Relaxed crystal structures

Na2Se (Fm-3m), relaxed in r2SCAN+rVV10:
{"group": "Fm-3m", "cell": {"a": 6.751}, "sites": [["Na", "8c", 0.25, 0.25, 0.25], ["Se", "4a", 0, 0, 0]]}

Na2S (Fm-3m), relaxed in r2SCAN+rVV10:
{"group": "Fm-3m", "cell": {"a": 6.484}, "sites": [["Na", "8c", 0.25, 0.25, 0.25], ["S", "4a", 0, 0, 0]]}

NaLiS (P4/nmm), relaxed in r2SCAN+rVV10:
{"group": "P4/nmm", "origin": 2, "cell": {"a": 3.993, "c": 6.471}, "sites": [["Li", "2a", 0.75, 0.25, 0], ["Na", "2c", 0.25, 0.25, 0.6495], ["S", "2c", 0.25, 0.25, 0.2177]]}

NaHS (P21/m), relaxed in r2SCAN+rVV10:
{"group": "P2_1/m", "cell": {"a": 5.897, "b": 4.423, "c": 3.874, "beta": 99.87}, "sites": [["Na", "2e", 0.7676, 0.25, 0.2401], ["S", "2e", 0.2515, 0.25, 0.2442], ["H", "2e", 0.3966, 0.25, 0.5533]]}

NaOH (Cmcm), relaxed in r2SCAN+rVV10:
{"group": "Cmcm", "cell": {"a": 3.368, "b": 10.839, "c": 3.357}, "sites": [["Na", "4c", 0, 0.1597, 0.25], ["O", "4c", 0, 0.3697, 0.25], ["H", "4c", 0, 0.4585, 0.25]]}

NaLiO (P4/nmm), relaxed in r2SCAN+rVV10:
{"group": "P4/nmm", "origin": 2, "cell": {"a": 3.336, "c": 5.291}, "sites": [["Li", "2a", 0.75, 0.25, 0], ["Na", "2c", 0.25, 0.25, 0.6435], ["O", "2c", 0.25, 0.25, 0.2004]]}

NaLiS (Pnma), relaxed in r2SCAN+rVV10:
{"group": "Pnma", "cell": {"a": 6.811, "b": 4.04, "c": 7.327}, "sites": [["Na", "4c", 0.0135, 0.25, 0.6833], ["Li", "4c", 0.1433, 0.25, 0.0721], ["S", "4c", 0.7796, 0.25, 0.1064]]}
